Relaxed structures from a DFT study of B on In's site at the intrinsic stacking fault on (111) in InP (F-43m)

They can include metastable forms, forms that only their symmetry keeps from distorting, and reference structures, such as a clean host or a free molecule. Many lattices were held, and may come from another functional. Learned potentials proposed many of the starting structures, and made any amorphous part.

A periodic cell with the fault and a point defect at one site (1 B, 95 In and 96 P atoms), relaxed in r2SCAN:
192
Lattice="12.6145 -7.283 0 0 14.566 0 0 0 27.4822" pbc="T T T"
In 6.306 -3.639 -0.002
In 8.408 0.003 -0.002
In 10.516 3.644 -0.001
In 0.001 7.281 -0.001
In 4.206 7.281 -0.001
In 8.414 7.286 -0.002
P 6.309 -3.643 2.581
P 10.503 -3.636 2.562
P -0.001 0 2.563
P 4.205 0 2.563
P 8.412 0 2.581
P 2.102 3.642 2.563
P 6.316 3.647 2.562
P 10.51 3.64 2.581
P -0.001 7.286 2.581
P 4.205 7.286 2.581
P 8.407 7.282 2.581
P 2.103 10.914 2.562
In 12.606 -4.85 3.416
In 6.305 -1.212 3.436
In 4.213 2.433 3.416
In 2.102 6.067 3.437
In 10.514 6.071 3.437
In 2.102 13.344 3.416
In 8.413 -4.857 3.451
In 10.516 -1.215 3.451
In 8.407 2.426 3.451
In 6.304 6.068 3.452
In 0 9.715 3.452
In 4.205 9.715 3.452
P 12.603 -4.849 5.995
P 6.308 -1.214 6.017
P 10.527 -1.219 6.035
P 4.214 2.434 5.995
P 8.397 2.417 6.035
P 12.611 2.443 6.036
P 2.102 6.07 6.017
P 6.292 6.064 6.036
P 10.51 6.069 6.017
P 4.208 9.726 6.035
P 8.421 9.7 6.035
P 2.102 13.34 5.995
In 2.102 1.214 6.797
In 10.531 -6.08 6.905
In 4.205 -2.406 6.905
In 8.412 -2.429 6.876
In 6.288 1.203 6.905
In 10.512 1.214 6.893
In 0.019 4.845 6.905
In 4.185 4.845 6.905
In 8.406 4.854 6.876
In 2.102 8.5 6.876
In 6.307 8.497 6.893
In -0.001 12.161 6.905
P 2.102 1.213 9.363
P 10.555 -6.089 9.492
P 4.199 -2.381 9.492
P 8.406 -2.426 9.451
P 6.263 1.195 9.492
P 10.512 1.213 9.474
P 0.038 4.826 9.492
P 4.166 4.827 9.492
P 8.412 4.857 9.451
P 2.102 8.493 9.451
P 6.306 8.496 9.474
P 0.004 12.185 9.492
In 6.297 -3.629 10.322
In 10.512 -3.643 10.299
In 8.393 0.002 10.322
In 6.306 3.641 10.299
In 10.522 3.653 10.322
In 0.006 7.267 10.322
In 4.198 7.268 10.322
In 8.425 7.285 10.322
In 2.102 10.925 10.299
In 0.086 0.049 10.411
In 4.119 0.049 10.411
In 2.102 3.542 10.411
P 6.234 -3.587 12.901
P 10.488 -3.629 12.874
P 8.323 0.034 12.902
P 6.33 3.654 12.874
P 10.584 3.697 12.902
P 0.012 7.191 12.902
P 4.191 7.19 12.902
P 8.495 7.317 12.902
P 2.102 10.897 12.873
P 0.395 0.227 13.028
P 3.809 0.227 13.027
P 2.101 3.184 13.027
In 10.659 -6.042 13.738
In 8.38 -2.413 13.738
In 4.106 -2.315 13.737
B 2.101 1.212 13.716
In 6.158 1.242 13.737
In 10.511 1.212 13.719
In 0.048 4.712 13.737
In 4.155 4.712 13.738
In 8.438 4.871 13.738
In 2.101 8.464 13.738
In 6.306 8.495 13.719
In 0.097 12.251 13.738
P 2.102 1.213 15.825
P 10.521 -6.065 16.309
P 4.196 -2.423 16.309
P 8.41 -2.429 16.316
P 6.298 1.218 16.309
P 10.512 1.213 16.301
P 0 4.844 16.309
P 4.204 4.843 16.309
P 8.409 4.854 16.317
P 2.102 8.496 16.316
P 6.307 8.495 16.301
P 0.009 12.143 16.31
In 0.072 0.041 17.033
In 4.132 0.041 17.032
In 2.102 3.557 17.032
In 10.512 -3.643 17.174
In 8.405 0.002 17.156
In 6.307 3.64 17.174
In 10.517 3.643 17.156
In 0 7.277 17.156
In 4.205 7.277 17.156
In 8.414 7.284 17.156
In 2.103 10.924 17.174
In 6.303 10.926 17.156
P 0.039 0.022 19.637
P 4.167 0.022 19.637
P 2.103 3.597 19.637
P 10.51 -3.64 19.746
P 8.402 0.009 19.731
P 12.611 -0.012 19.731
P 6.31 3.643 19.746
P 10.525 3.644 19.731
P 4.209 7.271 19.731
P 8.419 7.292 19.731
P 2.103 10.922 19.746
P 6.296 10.927 19.731
In 6.272 -1.193 20.541
In 2.103 6.027 20.542
In 10.55 6.09 20.542
In 8.402 -4.847 20.595
In 2.103 -1.202 20.571
In 10.501 -1.21 20.595
In 0.011 2.422 20.571
In 4.195 2.422 20.57
In 8.419 2.436 20.595
In 6.32 6.073 20.595
In 0.004 9.699 20.595
In 4.203 9.698 20.595
P 6.292 -1.203 23.132
P 2.104 6.05 23.132
P 10.53 6.079 23.132
P 8.405 -4.852 23.173
P 2.103 -1.209 23.152
P 10.508 -1.21 23.173
P 0.004 2.426 23.152
P 4.202 2.427 23.152
P 8.416 2.431 23.173
P 6.313 6.073 23.173
P 0.001 9.705 23.173
P 4.206 9.706 23.173
In 10.515 -6.067 24.021
In 4.203 -2.426 24.02
In 8.394 -2.417 24.016
In 2.103 1.215 24.025
In 6.306 1.216 24.021
In 10.513 1.214 24.044
In 0.001 4.853 24.021
In 4.206 4.854 24.021
In 8.427 4.866 24.016
In 2.104 8.478 24.016
In 6.308 8.497 24.044
In 0.003 12.139 24.021
P 10.512 -6.066 26.603
P 4.205 -2.429 26.603
P 8.399 -2.42 26.6
P 2.103 1.215 26.604
P 6.309 1.217 26.603
P 10.513 1.215 26.622
P -0.001 4.856 26.603
P 4.208 4.856 26.603
P 8.422 4.863 26.6
P 2.104 8.484 26.6
P 6.308 8.498 26.622
P 0.002 12.137 26.603
In 10.503 -3.635 27.461
In 0 0 27.465
In 4.206 0.001 27.465
In 2.103 3.643 27.465
In 6.318 3.648 27.461
In 2.104 10.914 27.461

A periodic cell with the fault and a point defect at one site (1 B, 95 In and 96 P atoms), relaxed in r2SCAN:
192
Lattice="12.6145 -7.283 0 0 14.566 0 0 0 27.4822" pbc="T T T"
In 6.321 -3.649 0.019
In 10.513 -3.64 0.005
In 4.21 0 0.005
In 2.106 3.644 0.005
In 6.296 3.633 0.019
In 10.513 3.639 0.005
In 0.002 7.297 0.019
In 8.409 7.283 0.005
In 2.106 10.921 0.005
P 6.338 -3.659 2.604
P 10.515 -3.637 2.587
P 0.002 0 2.574
P 4.21 -0.003 2.587
P 8.411 0 2.566
P 2.104 3.646 2.587
P 6.28 3.625 2.604
P 10.509 3.639 2.587
P 0.002 7.316 2.603
P 4.206 7.283 2.566
P 8.408 7.279 2.587
P 2.108 10.923 2.587
In 2.103 -1.213 3.437
In 6.318 -1.221 3.439
In 10.515 -1.203 3.439
In 0.002 2.426 3.437
In 8.401 2.423 3.439
In 2.103 6.08 3.439
In 6.3 6.063 3.439
In 10.515 6.07 3.437
In 4.217 9.707 3.439
In 8.443 -4.874 3.494
In 4.176 2.41 3.494
In 0.002 9.746 3.494
P 2.108 -1.216 6.015
P 6.33 -1.226 6.015
P 10.514 -1.19 6.015
P 0.002 2.432 6.015
P 8.391 2.416 6.015
P 2.104 6.093 6.015
P 6.288 6.058 6.015
P 10.51 6.067 6.015
P 4.227 9.698 6.016
P 8.481 -4.896 6.089
P 4.137 2.388 6.09
P 0.001 9.791 6.09
In 4.217 -2.434 6.849
In 8.401 4.849 6.85
In 0.002 4.867 6.85
In 8.434 -2.443 6.884
In 6.285 1.202 6.884
In 10.515 1.24 6.884
In 4.185 4.841 6.884
In 2.102 8.524 6.884
In 6.333 8.485 6.884
In 10.601 -6.119 6.983
In 2.018 1.164 6.984
In 0.002 12.239 6.984
P 4.223 -2.438 9.42
P 8.392 4.845 9.421
P 0 4.876 9.42
P 8.485 -2.479 9.458
P 6.226 1.175 9.458
P 10.52 1.304 9.458
P 4.13 4.804 9.458
P 6.39 8.458 9.458
P 2.096 8.587 9.458
P 10.907 -6.297 9.595
P 1.71 0.987 9.595
P 0 12.593 9.595
In 10.609 -3.756 10.298
In 6.334 -3.656 10.282
B 0.002 0 10.284
In 4.058 -0.027 10.298
In 8.41 0 10.289
In 2.006 3.528 10.299
In 6.281 3.626 10.283
In 10.563 3.783 10.298
In 0.001 7.314 10.282
In 4.206 7.283 10.289
In 8.558 7.256 10.298
In 2.053 11.066 10.298
P 0 0 12.396
P 6.305 -3.64 12.861
P 10.517 -3.647 12.868
P 4.196 -0.002 12.868
P 8.409 0 12.869
P 2.097 3.636 12.869
P 6.308 3.643 12.862
P 10.513 3.649 12.868
P -0.001 7.281 12.861
P 4.204 7.283 12.869
P 8.417 7.281 12.868
P 2.1 10.932 12.868
In 10.582 -6.11 13.602
In 2.031 1.173 13.602
In -0.001 12.22 13.602
In 4.204 -2.427 13.724
In 8.408 -2.433 13.72
In 6.302 1.218 13.72
In 10.517 1.215 13.72
In -0.001 4.855 13.724
In 4.205 4.85 13.721
In 8.409 4.856 13.725
In 2.096 8.498 13.72
In 6.31 8.501 13.719
P 10.547 -6.09 16.215
P 2.065 1.193 16.215
P -0.001 12.18 16.215
P 4.209 -2.43 16.302
P 8.414 -2.431 16.302
P 6.3 1.211 16.302
P 10.512 1.22 16.302
P -0.001 4.861 16.302
P 4.199 4.852 16.303
P 8.404 4.853 16.302
P 2.101 8.503 16.302
P 6.312 8.495 16.302
In 10.519 -3.668 17.125
In 4.177 0.007 17.125
In 2.094 3.615 17.125
In 10.53 3.662 17.125
In 8.436 7.29 17.125
In 2.082 10.945 17.125
In 12.613 -7.283 17.175
In 6.31 -3.643 17.164
In 8.409 0 17.161
In 6.303 3.639 17.164
In -0.001 7.287 17.164
In 4.204 7.283 17.161
P 10.512 -3.653 19.712
P 6.304 -3.64 19.739
P -0.001 0 19.746
P 4.193 0.005 19.712
P 8.409 0 19.738
P 2.1 3.63 19.712
P 6.309 3.643 19.74
P 10.521 3.648 19.712
P -0.001 7.28 19.74
P 4.204 7.283 19.738
P 8.419 7.288 19.712
P 2.092 10.931 19.712
In 8.411 -4.856 20.59
In 2.105 -1.216 20.599
In 6.296 -1.207 20.588
In 10.511 -1.226 20.588
In -0.001 2.431 20.599
In 4.202 2.426 20.59
In 8.42 2.433 20.588
In 2.102 6.057 20.588
In 6.317 6.076 20.588
In 10.508 6.067 20.599
In -0.001 9.713 20.59
In 4.193 9.716 20.588
P 8.411 -4.857 23.17
P 2.104 -1.216 23.181
P 6.302 -1.213 23.171
P 10.512 -1.219 23.172
P -0.001 2.429 23.18
P 4.203 2.426 23.171
P 8.413 2.43 23.172
P 2.1 6.064 23.172
P 6.311 6.071 23.172
P 10.509 6.067 23.181
P 0 9.712 23.17
P 4.201 9.713 23.171
In 10.51 -6.07 24.044
In 8.406 -2.429 24.034
In 2.102 1.214 24.043
In 6.308 1.216 24.034
In 10.514 1.212 24.034
In 4.207 4.854 24.033
In 2.1 8.494 24.034
In 6.306 8.499 24.034
In -0.001 12.137 24.044
In 4.205 -2.429 24.051
In 12.613 -2.427 24.05
In 8.407 4.854 24.051
P 10.512 -6.069 26.623
P 4.215 -2.433 26.634
P 8.411 -2.43 26.615
P 2.106 1.215 26.623
P 6.307 1.214 26.615
P 10.515 1.214 26.615
P 8.402 4.85 26.635
P 0.002 4.865 26.634
P 4.207 4.853 26.614
P 2.102 8.497 26.615
P 6.311 8.497 26.615
P 0.002 12.135 26.623
In 0.002 0 27.478
In 8.412 -0.001 27.471
In 4.207 7.283 27.471

A periodic cell with the fault and a point defect at one site (1 B, 95 In and 96 P atoms), relaxed in r2SCAN:
192
Lattice="12.6145 -7.283 0 0 14.566 0 0 0 27.4822" pbc="T T T"
P 6.297 -3.634 2.552
P 10.511 -3.639 2.555
P 0 0 2.557
P 4.206 0.001 2.555
P 8.409 0.001 2.575
P 2.103 3.644 2.555
P 6.317 3.648 2.552
P 10.512 3.641 2.554
P 0 7.271 2.553
P 4.205 7.284 2.575
P 8.408 7.283 2.554
P 2.103 10.923 2.555
In 8.403 -4.851 3.41
In 2.104 -1.214 3.418
In 6.304 -1.213 3.434
In 10.512 -1.215 3.434
In 0 2.43 3.418
In 4.211 2.432 3.41
In 8.411 2.431 3.434
In 2.101 6.068 3.435
In 6.31 6.07 3.434
In 10.51 6.069 3.418
In 0 9.703 3.41
In 4.205 9.714 3.434
P 8.401 -4.852 5.992
P 2.106 -1.216 5.998
P 6.307 -1.219 6.017
P 10.516 -1.214 6.017
P 0 2.429 5.998
P 4.214 2.431 5.993
P 8.408 2.429 6.016
P 2.099 6.069 6.017
P 6.309 6.064 6.016
P 10.51 6.067 5.998
P 0 9.7 5.992
P 4.208 9.712 6.016
In 10.505 -6.066 6.845
In 2.111 1.217 6.845
In 0.001 12.129 6.845
In 4.201 -2.426 6.886
In 8.415 -2.431 6.879
In 6.305 1.209 6.879
In 10.512 1.217 6.879
In 0.001 4.849 6.887
In 4.201 4.852 6.879
In 8.415 4.857 6.887
In 2.104 8.501 6.879
In 6.311 8.492 6.879
P 10.505 -6.065 9.421
P 2.111 1.218 9.421
P 0 12.129 9.421
P 4.198 -2.425 9.469
P 8.418 -2.433 9.461
P 6.3 1.206 9.461
P 10.51 1.223 9.461
P 0 4.847 9.47
P 4.196 4.85 9.461
P 8.416 4.858 9.47
P 2.103 8.506 9.461
P 6.314 8.489 9.461
In 0.001 -0.001 10.238
In 10.515 -3.66 10.341
In 4.188 0.005 10.341
In 8.409 -0.002 10.326
In 12.613 0 10.316
In 2.1 3.623 10.341
In 6.306 3.639 10.316
In 10.526 3.652 10.341
In 4.204 7.282 10.326
In 8.427 7.289 10.341
In 2.089 10.935 10.341
In 6.308 10.922 10.315
P 0.001 -0.001 12.807
P 10.517 -3.692 12.935
P 6.307 -3.643 12.896
P 4.16 0.019 12.935
P 8.41 -0.001 12.912
P 2.098 3.591 12.935
P 6.308 3.641 12.896
P 10.553 3.67 12.935
P 0 7.282 12.897
P 4.205 7.282 12.912
P 8.456 7.303 12.934
P 2.062 10.953 12.935
In 4.201 -2.426 13.745
In 0 4.849 13.744
In 8.415 4.857 13.744
In 8.42 -2.442 13.762
In 6.291 1.21 13.762
In 10.518 1.229 13.762
In 4.194 4.841 13.762
In 2.097 8.512 13.762
In 6.324 8.492 13.761
In 10.6 -6.121 13.855
In 2.017 1.163 13.855
In 0 12.238 13.855
P 8.477 -2.481 16.341
P 4.219 -2.436 16.323
P 6.228 1.183 16.341
P 10.526 1.298 16.341
P 4.139 4.802 16.341
P 8.397 4.848 16.322
P 0 4.871 16.323
P 6.388 8.466 16.34
P 2.09 8.581 16.341
P 10.907 -6.298 16.471
P 1.71 0.987 16.472
P 0 12.593 16.472
In 10.598 -3.76 17.172
In 6.329 -3.654 17.174
B 0.002 0.001 17.169
In 4.061 -0.015 17.172
In 8.411 0 17.159
In 2.018 3.524 17.172
In 6.287 3.629 17.174
In 10.572 3.774 17.172
In 0.001 7.307 17.175
In 4.206 7.283 17.159
In 8.555 7.269 17.172
In 2.043 11.057 17.172
P 0.002 -0.001 19.255
P 10.511 -3.652 19.737
P 6.307 -3.64 19.747
P 4.197 0.007 19.738
P 8.41 0 19.733
P 2.104 3.631 19.738
P 6.309 3.643 19.746
P 10.522 3.646 19.737
P 0 7.282 19.747
P 4.205 7.283 19.733
P 8.419 7.29 19.737
P 2.093 10.928 19.738
In 2.033 -1.174 20.462
In 0 2.346 20.46
In 10.584 6.111 20.46
In 8.409 -4.854 20.602
In 6.303 -1.21 20.59
In 10.512 -1.22 20.589
In 4.207 2.429 20.602
In 8.416 2.431 20.589
In 2.104 6.063 20.59
In 6.313 6.074 20.589
In 0 9.709 20.602
In 4.2 9.714 20.589
P 2.064 -1.191 23.069
P 0 2.382 23.068
P 10.552 6.092 23.067
P 8.409 -4.854 23.176
P 6.301 -1.206 23.165
P 10.51 -1.223 23.165
P 4.206 2.429 23.176
P 8.42 2.43 23.165
P 2.106 6.06 23.166
P 6.314 6.077 23.165
P 0 9.71 23.177
P 4.196 9.713 23.165
In 10.522 -6.075 24.004
In 4.168 -2.406 23.974
In 8.402 -2.426 24.031
In 2.093 1.209 24.005
In 6.313 1.221 24.031
In 10.515 1.206 24.03
In 0 4.812 23.974
In 4.214 4.857 24.031
In 8.448 4.878 23.974
In 2.1 8.489 24.031
In 6.303 8.503 24.03
In 0.001 12.151 24.005
P 10.516 -6.07 26.586
P 4.187 -2.417 26.565
P 8.404 -2.425 26.608
P 2.099 1.212 26.586
P 6.312 1.218 26.608
P 10.513 1.209 26.608
P 0 4.835 26.565
P 4.211 4.858 26.608
P 8.428 4.866 26.564
P 2.102 8.492 26.608
P 6.303 8.501 26.608
P 0 12.143 26.586
In 6.288 -3.63 27.451
In 10.512 -3.644 27.455
In 0 0.001 27.459
In 4.203 0.002 27.455
In 8.41 0.001 27.476
In 2.103 3.639 27.455
In 10.515 3.643 27.455
In 6.327 3.653 27.451
In 0 7.261 27.451
In 4.205 7.284 27.476
In 8.413 7.285 27.455
In 2.1 10.926 27.455

A periodic cell with the fault and a point defect at one site (1 B, 95 In and 96 P atoms), relaxed in r2SCAN:
192
Lattice="12.6145 -7.283 0 0 14.566 0 0 0 27.4822" pbc="T T T"
P 0.04 0.022 2.454
P 4.166 0.022 2.454
P 8.404 0.007 2.55
P 12.613 -0.008 2.55
P 2.103 3.597 2.454
P 10.521 3.645 2.549
P 4.207 7.275 2.549
P 8.416 7.289 2.549
P 6.299 10.927 2.55
P 10.512 -3.641 2.558
P 6.308 3.642 2.557
P 2.102 10.924 2.557
In 8.406 -4.849 3.413
In 2.103 -1.203 3.391
In 6.271 -1.192 3.36
In 10.505 -1.213 3.413
In 0.01 2.422 3.39
In 4.195 2.422 3.39
In 8.414 2.435 3.413
In 2.103 6.027 3.36
In 6.315 6.07 3.413
In 10.55 6.091 3.359
In 0.003 9.705 3.413
In 4.202 9.705 3.413
P 8.408 -4.852 5.991
P 2.103 -1.209 5.973
P 6.291 -1.204 5.951
P 10.509 -1.212 5.991
P 0.005 2.426 5.972
P 4.202 2.426 5.972
P 8.413 2.431 5.991
P 2.103 6.051 5.951
P 6.312 6.071 5.991
P 10.53 6.079 5.95
P 0.002 9.707 5.991
P 4.205 9.707 5.991
In 10.516 -6.068 6.841
In 4.204 -2.425 6.842
In 8.393 -2.417 6.834
In 2.103 1.214 6.847
In 6.305 1.215 6.841
In 0.002 4.854 6.841
In 4.205 4.853 6.842
In 8.428 4.866 6.834
In 2.103 8.478 6.835
In 0.003 12.141 6.842
In 10.513 1.215 6.856
In 6.308 8.498 6.856
P 10.513 -6.069 9.422
P 4.209 -2.426 9.423
P 8.405 -2.423 9.418
P 2.104 1.215 9.427
P 6.309 1.214 9.422
P 10.513 1.216 9.437
P 0.003 4.859 9.422
P 4.205 4.858 9.423
P 8.418 4.861 9.417
P 2.104 8.491 9.418
P 6.309 8.498 9.437
P -0.001 12.14 9.422
In 6.31 -3.638 10.303
In 10.511 -3.638 10.282
In 0.001 0.001 10.294
In 4.207 0.001 10.294
In 8.41 0 10.302
In 2.104 3.644 10.294
In 6.312 3.645 10.282
In 10.513 3.645 10.302
In 0.004 7.285 10.302
In 4.204 7.285 10.302
In 8.413 7.283 10.302
In 2.104 10.923 10.282
P 6.313 -3.637 12.889
P 10.515 -3.643 12.871
P 4.207 -0.001 12.88
P 8.408 -0.008 12.888
P 2.103 3.643 12.88
P 6.305 3.64 12.871
P 10.507 3.646 12.888
P 0.007 7.285 12.888
P 4.198 7.285 12.888
P 8.412 7.276 12.888
P 12.613 7.281 12.88
P 2.103 10.928 12.871
In 10.512 -6.067 13.749
In 12.613 -2.429 13.749
In 2.102 1.213 13.74
In 6.307 1.216 13.749
In 10.512 1.213 13.74
In 4.207 4.854 13.749
In 6.307 8.496 13.741
In 0.002 12.137 13.749
In 4.203 12.137 13.749
In 8.423 -2.436 13.765
In 8.397 4.848 13.765
In 2.103 8.512 13.765
P 4.209 -2.429 16.336
P 2.102 1.212 16.325
P 6.308 1.21 16.336
P 10.512 1.212 16.324
P 0.002 4.858 16.336
P 4.202 4.857 16.336
P 12.61 4.854 16.336
P 6.307 8.495 16.324
P 10.51 8.493 16.336
P 8.438 -2.445 16.355
P 8.382 4.838 16.355
P 2.102 8.529 16.355
In 10.544 -3.66 17.242
In 6.316 -3.646 17.189
In 0.002 0 17.189
In 4.203 -0.001 17.19
In 8.415 -0.007 17.19
In 2.102 3.637 17.189
In 6.276 3.623 17.241
In 10.503 3.637 17.19
In 0.003 7.291 17.189
In 4.202 7.291 17.189
In 8.404 7.276 17.19
In 2.102 10.96 17.242
P 6.326 -3.651 19.765
P 10.583 -3.682 19.836
P 4.211 -0.003 19.767
P 8.428 -0.011 19.766
P 2.104 3.646 19.766
P 6.238 3.601 19.836
P 10.494 3.631 19.766
P 0.002 7.302 19.765
P 4.204 7.302 19.765
P 8.393 7.272 19.766
P 12.61 7.28 19.766
P 2.103 11.005 19.836
In 8.433 -4.864 20.63
In 6.319 -1.22 20.609
In 10.533 -1.229 20.63
In 8.388 2.418 20.63
In 2.104 6.08 20.609
In 6.289 6.054 20.63
In 10.503 6.063 20.608
In 0.004 9.734 20.629
In 4.202 9.734 20.629
In 2.104 -1.113 20.731
In 0.089 2.377 20.733
In 4.119 2.377 20.733
P 8.488 -4.89 23.204
P 10.58 -1.264 23.204
P 6.318 -1.222 23.181
P 8.331 2.392 23.204
P 6.238 6.019 23.204
P 2.102 6.082 23.181
P 10.499 6.061 23.181
P 0.009 9.794 23.203
P 4.195 9.794 23.203
P 2.102 -0.764 23.344
P 0.391 2.201 23.346
P 3.813 2.2 23.345
In 10.656 -6.085 24.04
In 8.432 -2.441 24.032
In 4.145 -2.297 24.04
B 2.103 1.212 24.039
In 6.163 1.198 24.041
In 10.512 1.213 24.029
In 0.084 4.737 24.041
In 4.12 4.737 24.041
In 8.386 4.841 24.032
In 2.102 8.522 24.032
In 6.307 8.497 24.029
In 0.058 12.27 24.04
P 2.103 1.214 26.125
P 10.52 -6.065 26.605
P 4.197 -2.424 26.605
P 8.409 -2.428 26.607
P 6.3 1.218 26.605
P 10.512 1.214 26.602
P -0.001 4.847 26.606
P 4.205 4.847 26.606
P 8.41 4.855 26.606
P 2.102 8.496 26.606
P 6.307 8.497 26.602
P 0.007 12.143 26.605
In 0.071 0.041 27.329
In 4.134 0.041 27.329
In 2.102 3.56 27.33
In 6.304 -3.638 27.457
In 10.511 -3.641 27.465
In 8.405 0.002 27.456
In 6.308 3.642 27.464
In 10.515 3.644 27.456
In 0.001 7.279 27.457
In 4.204 7.279 27.456
In 8.414 7.284 27.456
In 2.102 10.923 27.464

A periodic cell with the fault and a point defect at one site (1 B, 95 In and 96 P atoms), relaxed in r2SCAN:
192
Lattice="12.6145 -7.283 0 0 14.566 0 0 0 27.4822" pbc="T T T"
P 0 0 2.077
P 6.308 -3.641 2.558
P 10.511 -3.649 2.559
P 4.198 0.006 2.559
P 8.41 0 2.552
P 2.104 3.634 2.559
P 6.307 3.642 2.559
P 10.52 3.645 2.559
P 0 7.284 2.558
P 4.205 7.283 2.552
P 8.416 7.289 2.559
P 2.095 10.928 2.559
In 2.033 -1.173 3.28
In 0 2.347 3.28
In 10.582 6.11 3.28
In 8.408 -4.854 3.42
In 6.304 -1.212 3.407
In 10.513 -1.217 3.407
In 4.207 2.429 3.42
In 8.412 2.43 3.407
In 2.102 6.066 3.407
In 6.31 6.07 3.408
In 0 9.709 3.42
In 4.203 9.713 3.407
P 2.065 -1.192 5.886
P 0 2.385 5.886
P 10.549 6.091 5.886
P 8.409 -4.854 5.993
P 6.301 -1.206 5.983
P 10.509 -1.222 5.982
P 4.205 2.429 5.993
P 8.418 2.431 5.983
P 2.105 6.061 5.982
P 6.313 6.077 5.983
P 0 9.711 5.993
P 4.196 9.714 5.982
In 10.523 -6.075 6.819
In 4.169 -2.406 6.794
In 8.401 -2.426 6.846
In 2.091 1.208 6.819
In 6.312 1.222 6.846
In 10.515 1.207 6.846
In 0 4.815 6.794
In 4.213 4.857 6.846
In 8.445 4.877 6.794
In 2.099 8.49 6.846
In 6.302 8.505 6.846
In 0 12.152 6.819
P 10.516 -6.071 9.401
P 4.189 -2.418 9.384
P 8.407 -2.426 9.423
P 2.098 1.212 9.401
P 6.309 1.216 9.423
P 10.512 1.212 9.423
P 0 4.838 9.384
P 4.207 4.857 9.423
P 8.424 4.865 9.384
P 2.102 8.495 9.422
P 6.305 8.499 9.423
P 0 12.144 9.402
In 6.293 -3.632 10.271
In 10.514 -3.645 10.277
In 0 0.001 10.282
In 4.2 0.001 10.277
In 8.41 0.001 10.292
In 2.1 3.638 10.277
In 10.514 3.646 10.277
In 6.321 3.651 10.27
In 0 7.267 10.27
In 4.205 7.284 10.292
In 8.414 7.284 10.277
In 2.1 10.929 10.277
P 6.3 -3.636 12.86
P 10.514 -3.64 12.865
P -0.001 0.001 12.868
P 4.203 -0.001 12.865
P 8.409 0.001 12.875
P 2.099 3.643 12.865
P 6.313 3.647 12.859
P 10.51 3.645 12.865
P -0.001 7.277 12.859
P 4.204 7.284 12.875
P 8.41 7.282 12.865
P 2.103 10.928 12.865
In 10.51 -6.067 13.733
In 4.203 -2.426 13.745
In 8.407 -2.431 13.73
In 2.103 1.216 13.733
In 6.304 1.219 13.73
In 10.516 1.215 13.73
In -0.001 4.857 13.745
In 4.206 4.853 13.73
In 8.409 4.857 13.745
In 2.096 8.498 13.73
In 6.309 8.502 13.73
In -0.001 12.138 13.733
P 10.51 -6.068 16.321
P 4.21 -2.43 16.335
P 8.41 -2.43 16.318
P 2.104 1.215 16.32
P 6.305 1.215 16.318
P 10.514 1.216 16.317
P 0 4.862 16.335
P 4.204 4.853 16.318
P 8.404 4.853 16.335
P 2.1 8.499 16.318
P 6.31 8.498 16.318
P 0 12.137 16.32
In 6.316 -3.647 17.2
In 10.51 -3.641 17.19
In 0 0 17.177
In 4.206 0.002 17.19
In 8.41 0 17.175
In 2.104 3.641 17.19
In 6.298 3.637 17.2
In 10.513 3.64 17.19
In 0 7.294 17.2
In 4.205 7.283 17.175
In 8.409 7.285 17.19
In 2.101 10.923 17.19
P 6.336 -3.658 19.785
P 10.513 -3.636 19.771
P 0 0 19.756
P 4.209 -0.004 19.771
P 8.41 0 19.753
P 2.101 3.647 19.771
P 6.278 3.625 19.785
P 10.507 3.64 19.771
P 0 7.317 19.785
P 4.205 7.284 19.753
P 8.405 7.279 19.771
P 2.107 10.923 19.771
In 2.101 -1.212 20.621
In 6.317 -1.222 20.624
In 10.516 -1.201 20.624
In 0 2.427 20.621
In 8.397 2.425 20.624
In 2.099 6.082 20.624
In 6.298 6.061 20.624
In 10.514 6.071 20.621
In 4.218 9.708 20.624
In 8.441 -4.873 20.676
In 4.174 2.41 20.677
In 0 9.747 20.677
P 2.107 -1.216 23.2
P 6.323 -1.224 23.201
P 10.514 -1.195 23.201
P 0 2.432 23.2
P 8.393 2.42 23.201
P 2.101 6.088 23.201
P 6.292 6.059 23.201
P 10.509 6.067 23.2
P 4.223 9.703 23.201
P 8.48 -4.895 23.272
P 4.136 2.388 23.272
P 0 9.79 23.272
In 4.212 -2.431 24.046
In 0 4.864 24.046
In 8.403 4.852 24.047
In 8.427 -2.441 24.066
In 6.287 1.206 24.066
In 10.516 1.236 24.065
In 4.188 4.842 24.065
In 2.1 8.519 24.065
In 6.329 8.489 24.065
In 10.6 -6.12 24.166
In 2.015 1.163 24.167
In 0.001 12.239 24.167
P 8.479 -2.478 26.639
P 4.217 -2.434 26.618
P 6.229 1.179 26.639
P 10.522 1.3 26.638
P 4.136 4.805 26.639
P 8.398 4.849 26.618
P 0 4.87 26.617
P 6.387 8.463 26.639
P 2.094 8.582 26.638
P 10.904 -6.295 26.78
P 1.711 0.988 26.78
P 0 12.591 26.78
In 10.598 -3.759 27.477
In 6.332 -3.655 27.466
B 0.001 0 27.474
In 4.06 -0.014 27.477
In 8.41 0.001 27.46
In 2.018 3.524 27.477
In 6.284 3.628 27.466
In 10.573 3.775 27.477
In 0 7.311 27.466
In 4.206 7.284 27.46
In 8.555 7.269 27.477
In 2.043 11.057 27.477
